Relaxed structures from a DFT study of randomly placed interstitial H atoms in TiSi2 (Fddd); 2.9 per 100 lattice sites

They can include metastable forms, forms that only their symmetry keeps from distorting, and reference structures, such as a clean host or a free molecule. Many lattices were held, and may come from another functional. Learned potentials proposed many of the starting structures, and made any amorphous part.

A periodic cell (6 H, 140 Si and 70 Ti atoms), relaxed in PBEsol with the lattice free:
216
Lattice="-4.7647 -12.2865 4.2525 4.766 4.1051 12.7869 -11.9206 8.1997 4.2678" pbc="T T T"
Si -1.159 -3.435 2.122
Ti -3.568 -2.043 2.143
Si -1.171 -0.877 2.066
Si -3.608 0.725 2.092
H -3.757 -3.575 3.159
H -1.377 0.531 3.161
Ti -2.388 -4.109 4.24
Ti 0 -0.004 4.234
Si -4.764 -10.963 4.255
Ti -4.769 -8.204 4.259
Si -2.388 -6.864 4.257
Si -4.786 -5.474 4.282
Ti -7.151 -4.084 4.281
Si -4.852 -2.673 4.294
Si -2.39 -1.354 4.293
Si -7.165 -1.299 4.265
Ti -4.757 0.014 4.256
Si -7.154 1.351 4.27
Si -2.47 1.426 4.288
Si -9.537 2.76 4.263
Si -4.787 2.786 4.277
Ti -7.154 4.096 4.268
Si -9.535 5.429 4.261
H -8.484 -4.602 5.407
Ti -5.958 -10.234 6.391
Si -8.341 -8.9 6.392
Si -3.57 -8.899 6.385
Si -10.731 -7.484 6.391
Si -5.943 -7.477 6.402
Ti -8.335 -6.149 6.403
Ti -3.571 -6.141 6.392
Si -10.75 -4.817 6.388
Si -5.934 -4.8 6.411
Si -1.194 -4.804 6.391
Si -3.579 -3.378 6.381
Ti -10.723 -2.045 6.391
Ti -5.975 -2.032 6.417
Ti -1.192 -2.046 6.396
Si -13.109 -0.716 6.392
Si -3.581 -0.694 6.404
Si -8.34 -0.637 6.389
Si -10.731 0.718 6.389
Si -5.951 0.728 6.396
Si -1.199 0.721 6.374
Ti -13.116 2.047 6.39
Ti 1.191 2.05 6.387
Ti -8.342 2.066 6.395
Ti -3.584 2.066 6.414
Si -10.722 3.391 6.387
Si -5.965 3.403 6.405
Si -1.188 3.397 6.399
Si -8.344 4.813 6.397
Si -3.575 4.813 6.399
Ti -10.733 6.148 6.392
Ti -5.958 6.146 6.404
Si -8.347 7.478 6.399
Si -8.326 -3.202 6.464
Si -4.75 -9.508 8.518
Ti -7.146 -8.182 8.52
Ti -2.383 -8.186 8.512
Si -9.535 -6.844 8.526
Si -4.759 -6.841 8.527
Si -11.924 -5.481 8.528
Si -7.148 -5.422 8.526
Si -2.385 -5.425 8.522
Ti -14.292 -4.095 8.503
Ti -9.541 -4.083 8.522
Ti -4.76 -4.084 8.529
Ti -0.001 -4.088 8.517
Si -11.934 -2.918 8.457
Si -2.384 -2.748 8.522
Si -14.326 -1.337 8.507
Si -9.507 -1.32 8.511
Si -4.759 -1.324 8.531
Si -0.001 -1.335 8.521
Ti -11.917 0.009 8.523
Ti -7.147 0.012 8.525
Ti -2.378 0.011 8.52
Si -0.001 1.337 8.512
Si -9.537 1.362 8.516
Si -4.768 1.353 8.532
Si -11.921 2.767 8.519
Si -7.152 2.768 8.527
Si -2.379 2.768 8.53
Si 2.418 2.766 8.482
Ti -9.539 4.105 8.522
Ti -4.767 4.106 8.528
Ti 0.004 4.099 8.524
Si -11.914 5.435 8.536
Si -7.155 5.445 8.529
Si -2.392 5.451 8.521
Si -9.537 6.859 8.524
Si -7.116 -2.754 8.571
H -11.742 -1.513 9.552
Si -3.568 -7.48 10.649
Ti -1.192 -6.138 10.647
Si -15.467 -3.378 10.634
Si -1.193 -3.385 10.648
Ti -13.112 -2.051 10.629
Ti 1.192 -2.051 10.645
Si -8.336 0.734 10.64
Si 1.212 3.227 10.591
Si -1.225 4.807 10.634
Ti -5.956 -6.136 10.653
Si -8.339 -4.795 10.655
Si -3.571 -4.8 10.655
Si -10.701 -3.418 10.674
Si -5.944 -3.388 10.672
Ti -8.351 -2.033 10.658
Ti -3.574 -2.042 10.657
Si -5.958 -0.695 10.657
Si -1.193 -0.704 10.653
Si -10.651 -0.616 10.676
Si -13.125 0.734 10.655
Si -3.576 0.713 10.651
Si 1.192 0.663 10.652
Ti -10.732 2.064 10.65
Ti -5.958 2.062 10.654
Ti -1.181 2.056 10.658
Si -8.346 3.407 10.652
Si -3.577 3.394 10.656
Si -10.726 4.815 10.657
Si -5.959 4.817 10.655
Ti -8.348 6.158 10.654
Ti -3.576 6.153 10.658
Si -10.735 7.492 10.657
Si -5.963 7.496 10.654
Si -8.341 8.911 10.654
H 1.005 4.624 11.699
Si -7.184 1.348 12.748
Si -2.381 -6.852 12.781
Si -9.533 -5.428 12.783
Si -4.764 -5.429 12.782
Si -0.001 -5.434 12.772
Ti -11.921 -4.087 12.778
Ti -7.15 -4.086 12.784
Ti -2.379 -4.091 12.779
Si 0 -2.761 12.775
Si -14.296 -2.747 12.785
Si -9.533 -2.74 12.786
Si -4.76 -2.749 12.785
Si -11.911 -1.327 12.758
Si -7.152 -1.323 12.782
Si -2.375 -1.336 12.78
Ti -9.53 0.022 12.786
Ti -4.766 0.012 12.785
Ti 0.002 -0.008 12.787
Si -2.4 1.345 12.776
Si 2.387 1.315 12.786
Si -11.926 1.359 12.781
Si -0.025 2.718 12.813
Si -9.542 2.778 12.781
Si -4.768 2.777 12.78
Ti -7.155 4.11 12.778
Ti -2.381 4.107 12.784
Ti 2.389 4.084 12.76
Si -4.773 5.449 12.785
Si -9.537 5.452 12.782
Si -0.103 5.524 12.805
Si -7.15 6.861 12.777
Si -2.413 6.878 12.798
Ti -9.536 8.204 12.777
Ti -4.771 8.203 12.785
Si -7.149 9.54 12.782
Si -5.974 0.906 14.843
Si -1.165 -7.48 14.891
Ti -3.576 -6.14 14.918
Si -5.966 -4.804 14.91
Si -1.186 -4.804 14.903
Si -8.353 -3.382 14.902
Si -3.565 -3.386 14.908
Si 1.193 -3.435 14.913
Ti -5.965 -2.051 14.903
Ti -10.729 -2.033 14.904
Ti -1.184 -2.037 14.916
Si 1.21 -0.874 14.853
Si -13.099 -0.691 14.89
Si -8.372 -0.7 14.905
Si -3.554 -0.712 14.912
Si -10.734 0.724 14.9
Si -1.222 0.727 14.895
Ti -8.338 2.064 14.907
Ti -3.581 2.06 14.918
Si -10.731 3.4 14.913
Si -1.206 3.41 14.922
Si -5.962 3.46 14.918
Si -8.349 4.82 14.908
Si -3.575 4.827 14.914
Ti -5.96 6.167 14.915
Ti -1.203 6.166 14.937
Si -8.33 7.501 14.896
Si -3.588 7.502 14.928
Si -5.957 8.919 14.912
Ti -8.349 10.25 14.912
H -5.817 -0.497 15.883
Si -2.367 -5.418 17.043
Ti -4.765 -4.093 17.041
Si -7.181 -2.77 17.039
Si -2.36 -2.783 17.049
Si -4.767 -1.474 17.044
Si -9.536 -1.332 17.035
Ti -11.914 0.012 17.027
Ti -7.141 0.018 17.014
Si -9.548 1.361 17.021
Si -4.771 1.425 17.048
Si -7.156 2.788 17.047
Ti -9.534 4.107 17.04
Ti -4.769 4.127 17.047
Si -7.152 5.451 17.042
Si -9.503 6.861 17.011
Ti -7.148 8.2 17.034
Si -7.117 10.959 17.011
Si -10.716 -0.694 19.15
Si -8.371 0.733 19.134
Ti -8.341 -2.035 19.169
Ti -10.73 2.053 19.166

A periodic cell (6 H, 140 Si and 70 Ti atoms), relaxed in PBEsol with the lattice free:
216
Lattice="-11.9139 -4.0969 0.0066 2.3819 -12.3018 8.526 -2.3898 8.1939 12.7807" pbc="T T T"
Ti -10.726 -6.148 2.143
Si -8.343 -4.807 2.134
Si -10.722 -3.395 2.14
Si -5.958 -3.392 2.142
Si -1.194 -3.39 2.149
Ti -8.343 -2.05 2.133
Ti -3.581 -2.05 2.146
Si -5.97 -0.698 2.151
Si -1.21 -0.702 2.152
Si -11.882 -1.336 4.229
Ti -9.531 -8.193 4.274
Ti -4.766 -8.193 4.267
Si -7.147 -6.851 4.266
Si -2.385 -6.85 4.267
Si -9.533 -5.438 4.267
Si -4.765 -5.442 4.262
Si -0.01 -5.44 4.275
Ti -11.912 -4.101 4.268
Ti -7.15 -4.101 4.263
Ti -2.385 -4.1 4.27
Si -9.527 -2.763 4.264
Si -4.768 -2.76 4.269
Si 0 -2.755 4.267
Si -7.15 -1.351 4.265
Si -2.391 -1.35 4.276
Ti -4.763 -0.004 4.269
Si -2.384 1.331 4.254
Si -1.178 3.199 6.321
Si -8.342 -11.575 6.402
Ti -10.726 -10.246 6.405
Ti -5.959 -10.242 6.398
Ti -1.191 -10.24 6.39
Si -8.342 -8.905 6.401
Si -3.581 -8.901 6.402
Si 1.189 -8.893 6.403
Si -10.728 -7.498 6.4
Si -5.959 -7.489 6.396
Si -1.197 -7.479 6.399
Ti -8.342 -6.153 6.392
Ti -3.577 -6.149 6.396
Si -10.721 -4.822 6.395
Si -5.945 -4.804 6.378
Si -1.195 -4.81 6.399
Si -8.34 -3.401 6.393
Si -3.577 -3.396 6.395
Ti -10.73 -2.06 6.389
Ti -5.961 -2.057 6.395
Ti -1.195 -2.063 6.396
Si -8.33 -0.718 6.382
Si -3.581 -0.72 6.399
Si -1.202 0.643 6.393
Si -10.685 0.709 6.398
Si -5.956 0.695 6.395
Ti -3.568 2.045 6.395
H -13.253 0.515 7.397
Si -9.524 -15.053 8.538
Si -7.147 -13.642 8.53
Ti -9.53 -12.296 8.532
Ti -4.769 -12.299 8.538
Ti -0.011 -12.304 8.541
Si -7.145 -10.959 8.53
Si -2.386 -10.965 8.524
Si -9.533 -9.547 8.533
Si -4.768 -9.543 8.529
Si -0.003 -9.541 8.531
Ti -7.146 -8.206 8.526
Ti -2.383 -8.202 8.529
Si -9.529 -6.874 8.521
Si -4.761 -6.865 8.525
Si 0 -6.863 8.529
Si -11.915 -5.461 8.533
Si -7.114 -5.445 8.489
Si -2.384 -5.447 8.528
Ti -9.528 -4.12 8.519
Ti -4.762 -4.108 8.521
Ti 0.001 -4.11 8.527
Si -11.926 -2.795 8.516
Si -7.146 -2.784 8.53
Si -2.386 -2.772 8.527
Si -9.514 -1.391 8.494
Si -4.77 -1.358 8.526
Ti -11.92 -0.03 8.521
Ti -7.159 -0.012 8.527
Ti -2.387 -0.022 8.531
Si -4.768 1.316 8.526
Si -9.445 1.411 8.501
Si -7.127 2.714 8.511
Ti -4.765 4.087 8.522
Si -2.421 -13.635 8.571
Si -2.413 2.706 8.551
H -10.567 0.529 9.621
Si -8.327 -13.007 10.644
Si -8.323 -4.996 10.588
Si -10.758 -3.447 10.632
Si -5.931 -3.389 10.645
Si -5.952 -0.72 10.649
Si -13.151 0.665 10.65
Ti -10.738 2.057 10.645
Si -5.957 -11.593 10.66
Si -1.202 -11.592 10.663
Ti -8.343 -10.262 10.66
Ti -3.575 -10.251 10.655
Ti 1.188 -10.255 10.651
Si -10.726 -8.922 10.661
Si -5.951 -8.916 10.653
Si -1.192 -8.912 10.657
Si -8.343 -7.555 10.662
Si -3.578 -7.497 10.654
Si 1.189 -7.503 10.655
Ti -10.716 -6.162 10.662
Ti -5.96 -6.155 10.654
Ti -1.194 -6.158 10.656
Si -3.572 -4.821 10.655
Si -1.195 -3.406 10.656
Ti -3.577 -2.059 10.655
Ti -8.358 -2.045 10.655
Si -10.751 -0.882 10.717
Si -1.198 -0.734 10.657
Si -8.318 0.709 10.676
Si -3.581 0.691 10.657
Ti -5.962 2.031 10.66
Ti -1.19 2.029 10.655
Si -8.339 3.382 10.662
Si -3.585 3.368 10.668
Si -5.929 4.756 10.69
Ti -3.593 6.154 10.676
H -8.53 -3.582 11.663
Ti -7.167 -4.104 12.748
Ti -7.145 -12.304 12.785
Si -9.531 -10.973 12.797
Si -4.758 -10.967 12.782
Si -7.148 -9.552 12.779
Si -2.38 -9.548 12.786
Ti -9.539 -8.211 12.798
Ti -4.764 -8.208 12.785
Ti 0.001 -8.208 12.786
Si -7.152 -6.875 12.778
Si -2.395 -6.863 12.774
Si -9.561 -5.483 12.812
Si -0.005 -5.451 12.781
Si -4.773 -5.441 12.798
Ti -11.917 -4.105 12.792
Ti -2.391 -4.102 12.79
Si -4.765 -2.76 12.79
Si -0.009 -2.777 12.781
Si -9.625 -2.69 12.814
Si -11.977 -1.322 12.832
Si -7.146 -1.321 12.787
Si -2.392 -1.34 12.784
Ti -9.546 -0.002 12.787
Ti -4.776 -0.005 12.787
Si -11.928 1.328 12.788
Si -7.152 1.342 12.797
Si -2.398 1.332 12.787
Si -4.778 2.748 12.795
Si -9.543 2.759 12.789
Ti -11.925 4.095 12.788
Ti -7.159 4.092 12.798
Ti -2.4 4.097 12.797
Si -9.532 5.438 12.796
Si -4.774 5.432 12.817
Si -2.426 6.869 12.829
Ti -10.728 -10.251 14.922
Ti -5.948 -10.258 14.896
Si -8.329 -8.913 14.903
Si -3.569 -8.931 14.905
Si -10.717 -7.478 14.939
Si -5.977 -7.527 14.894
Si -1.22 -7.499 14.897
Ti -3.576 -6.164 14.933
Ti -8.319 -6.142 14.905
Si -10.728 -4.8 14.921
Si -1.183 -4.809 14.9
Si -6.034 -4.736 14.883
Si -8.367 -3.363 14.896
Si -3.556 -3.366 14.928
Ti -10.742 -2.042 14.938
Ti -5.961 -2.049 14.914
Ti -1.183 -2.045 14.9
Si -13.131 -0.701 14.944
Si -8.347 -0.703 14.917
Si -3.579 -0.707 14.913
Si -10.731 0.711 14.921
Si -5.962 0.709 14.919
Si -1.201 0.711 14.914
Ti -8.35 2.049 14.915
Ti -3.582 2.046 14.918
Si -5.963 3.39 14.921
H -4.932 -5.621 16.025
Si -9.516 -9.54 17.024
Si -9.457 -6.778 17.022
Si -2.364 -5.456 17.042
Si -11.92 -5.396 17.047
Ti -9.535 -4.092 17.049
Si -7.165 -2.745 17.043
Si -2.309 -2.676 17.023
Si -4.789 -1.31 17.046
Ti -2.392 0.001 17.049
Ti -7.153 -8.198 17.051
Si -4.754 -7.041 17.104
Si -0.086 -6.811 17.065
Si -7.163 -5.413 17.066
Ti -4.778 -4.1 17.066
Ti -0.014 -4.11 17.071
Si -11.927 -2.749 17.059
Si -9.54 -1.328 17.056
H -10.553 -7.672 18.153
H -3.414 -3.57 18.156
Si -8.319 -7.478 19.201
Ti -5.959 -6.158 19.184
Ti -10.73 -6.147 19.175
Si -3.605 -4.984 19.245
Si -8.352 -4.797 19.19
Si -5.995 -3.38 19.192
Si -1.198 -3.379 19.213
Si -10.751 -9.072 19.253

A periodic cell (6 H, 140 Si and 70 Ti atoms), relaxed in PBEsol with the lattice free:
216
Lattice="-11.9062 -0.0054 -4.2479 -2.3954 -12.3018 8.5201 -2.3891 8.1974 12.7761" pbc="T T T"
Si -10.729 0.88 -2.177
Ti -10.714 -2.064 -2.116
Si -8.31 -0.716 -2.14
H -10.555 -0.535 -1.102
Si -11.894 -5.427 0.001
Ti -9.531 -4.101 0.006
Si -11.925 -2.78 0.014
Si -7.129 -2.774 0.011
Si -9.448 -1.423 0.035
Si -4.767 -1.336 0.005
Ti -11.911 0.005 -0.011
Ti -7.153 -0.004 0.004
Ti -2.391 -0.002 0
Si -9.502 1.365 0.035
Ti -10.726 -6.156 2.136
Si -13.096 -4.809 2.138
Si -8.337 -4.811 2.132
Si -10.72 -3.396 2.141
Si -5.955 -3.388 2.138
Ti -13.102 -2.057 2.142
Ti -3.575 -2.051 2.132
Si -10.713 -0.723 2.123
Si -5.959 -0.713 2.134
Si -1.217 -0.717 2.118
Si -13.095 0.7 2.146
Si -8.336 0.693 2.139
Si -3.58 0.713 2.135
Ti -10.719 2.04 2.141
Ti -5.953 2.048 2.137
Si -13.119 3.363 2.145
Si -13.075 -7.492 2.162
Ti -8.328 -2.066 2.154
Si -9.523 -5.451 4.25
Si -7.175 1.331 4.249
Si -2.362 1.333 4.247
Si -4.75 2.912 4.21
Si -11.92 -9.538 4.263
Ti -9.536 -8.205 4.27
Si -11.905 -6.855 4.276
Si -7.158 -6.86 4.258
Si -4.783 -5.424 4.259
Ti -11.915 -4.1 4.266
Ti -7.15 -4.102 4.264
Ti -2.387 -4.096 4.259
Si -9.535 -2.77 4.269
Si -4.767 -2.767 4.264
Si -7.152 -1.352 4.272
Si -11.915 -1.343 4.267
Si -2.385 -1.347 4.259
Ti -9.533 -0.009 4.265
Ti -4.77 -0.007 4.268
Si -11.912 1.326 4.27
Si -9.533 2.745 4.272
Ti -11.923 4.08 4.283
Ti -7.137 4.09 4.271
H -4.946 1.506 5.304
H -3.406 -7.672 5.37
Si -8.348 -11.598 6.394
Ti -10.738 -10.262 6.401
Ti -5.963 -10.258 6.401
Si -3.596 -9.083 6.447
Si -13.11 -8.864 6.401
Si -8.356 -8.914 6.402
Si -10.725 -7.489 6.402
Si -5.995 -7.49 6.402
Ti -8.341 -6.154 6.387
Ti -13.105 -6.148 6.395
Ti -3.578 -6.148 6.386
Si -10.688 -4.817 6.361
Si -5.967 -4.815 6.393
Si -13.105 -3.385 6.392
Si -8.339 -3.392 6.398
Si -3.575 -3.386 6.388
Ti -10.725 -2.056 6.395
Ti -5.96 -2.062 6.399
Si -13.108 -0.711 6.397
Si -8.363 -0.736 6.4
Si -3.56 -0.729 6.392
Si -6.047 0.615 6.42
Si -10.722 0.701 6.396
Ti -13.104 2.041 6.397
Ti -8.333 2.038 6.393
Ti -3.572 2.051 6.37
Si -10.719 3.376 6.4
Si -5.98 3.414 6.421
Si -13.102 4.798 6.403
Si -8.352 4.801 6.391
Ti -10.718 6.137 6.393
Si -7.169 -10.966 8.525
Si -2.423 -10.978 8.492
Si -14.308 -9.539 8.534
Si -9.535 -9.547 8.528
Si -4.803 -9.543 8.54
Ti -11.921 -8.203 8.537
Ti -7.162 -8.202 8.528
Ti -2.397 -8.202 8.515
Si -14.331 -6.865 8.507
Si -9.513 -6.872 8.51
Si -4.776 -6.868 8.512
Si -7.16 -5.441 8.522
Si -2.383 -5.444 8.511
Si -11.902 -5.271 8.459
Ti -14.292 -4.105 8.532
Ti -9.539 -4.102 8.526
Ti -4.763 -4.111 8.506
Si -7.15 -2.77 8.542
Si -2.388 -2.763 8.521
Si -11.921 -2.711 8.531
Si -4.762 -1.351 8.517
Si -14.3 -1.34 8.526
Si -9.539 -1.339 8.529
Ti -11.917 0.003 8.527
Ti -7.168 -0.01 8.539
Ti -2.39 -0.002 8.517
Si -14.297 1.336 8.521
Si -9.539 1.339 8.521
Si -4.778 1.333 8.501
Si -11.914 2.757 8.524
Si -7.163 2.754 8.529
Si -2.396 2.753 8.526
Ti -14.297 4.093 8.525
Ti -9.534 4.096 8.524
Ti -4.766 4.098 8.523
Si -11.912 5.433 8.525
Si -7.155 5.435 8.522
Si -2.379 5.436 8.52
Si -9.537 6.844 8.526
Si -14.295 6.85 8.531
H -12.11 -6.678 9.546
Ti -3.58 -10.255 10.644
Si -5.947 -8.913 10.633
Si -3.592 -7.493 10.637
Ti -10.74 -6.154 10.617
Ti -5.968 -6.151 10.646
Si -3.56 -4.825 10.641
Si -5.885 -3.464 10.625
Si -10.743 -3.383 10.649
Si -5.933 -0.677 10.627
Si -3.58 0.714 10.644
Ti -5.958 2.052 10.64
Si -13.103 3.378 10.648
Si -3.579 3.386 10.648
Si -5.962 4.802 10.648
Ti -3.578 6.135 10.647
Si -10.717 -8.937 10.665
Si -13.204 -7.581 10.678
Si -8.348 -7.488 10.653
Si -13.135 -4.778 10.684
Si -8.371 -4.828 10.665
Ti -3.589 -2.057 10.652
Ti -13.114 -2.047 10.66
Ti -8.348 -2.037 10.674
Si -10.734 -0.702 10.658
Si -13.113 0.706 10.657
Si -8.348 0.728 10.653
Ti -10.727 2.045 10.654
Si -8.345 3.394 10.653
Si -10.721 4.798 10.653
Ti -8.343 6.144 10.651
Si -5.966 7.477 10.65
H -6.996 -2.57 11.774
Ti -4.781 -8.2 12.778
Si -11.952 -6.893 12.761
Si -7.141 -6.84 12.785
Si -14.31 -5.455 12.796
Si -9.64 -5.527 12.767
Si -4.764 -5.441 12.774
Ti -11.915 -4.105 12.791
Ti -7.154 -4.096 12.8
Si -14.293 -2.769 12.792
Si -4.745 -2.756 12.801
Si -9.593 -2.726 12.768
Si -11.929 -1.336 12.79
Si -7.172 -1.146 12.837
Ti -14.308 -0.004 12.789
Ti -9.537 0.011 12.784
Ti -4.785 0.004 12.78
Si -11.923 1.34 12.781
Si -7.15 1.399 12.779
Si -9.541 2.76 12.782
Si -4.772 2.765 12.772
Ti -7.156 4.108 12.78
Si -4.776 5.442 12.777
H -8.525 -4.632 13.887
Si -5.962 -7.486 14.922
Ti -8.358 -6.157 14.91
Ti -3.582 -6.155 14.906
Si -15.49 -4.825 14.921
Si -10.766 -4.819 14.938
Si -5.937 -4.817 14.92
Si -13.12 -3.4 14.92
Si -3.579 -3.387 14.917
Ti -15.504 -2.057 14.911
Ti -10.731 -2.059 14.923
Ti -5.978 -2.048 14.91
Si -13.111 -0.719 14.917
Si -8.387 -0.666 14.944
Si -3.579 -0.703 14.897
Si -10.745 0.711 14.913
Si -5.958 0.725 14.935
Ti -8.35 2.055 14.913
Ti -3.576 2.056 14.888
Si -5.963 3.396 14.902
Si -3.586 4.807 14.899
Si -8.341 -3.218 14.966
Si -7.163 -5.446 17.038
Ti -14.314 -4.102 17.047
Ti -9.541 -4.103 17.042
Ti -4.771 -4.109 17.04
Si -11.931 -2.771 17.049
Si -4.75 -1.377 17.009
Si -4.689 1.418 17.014
Si -7.133 -2.782 17.067
Si -9.559 -1.35 17.067
Ti -7.161 -0.009 17.068
Si -5.974 -3.461 19.164
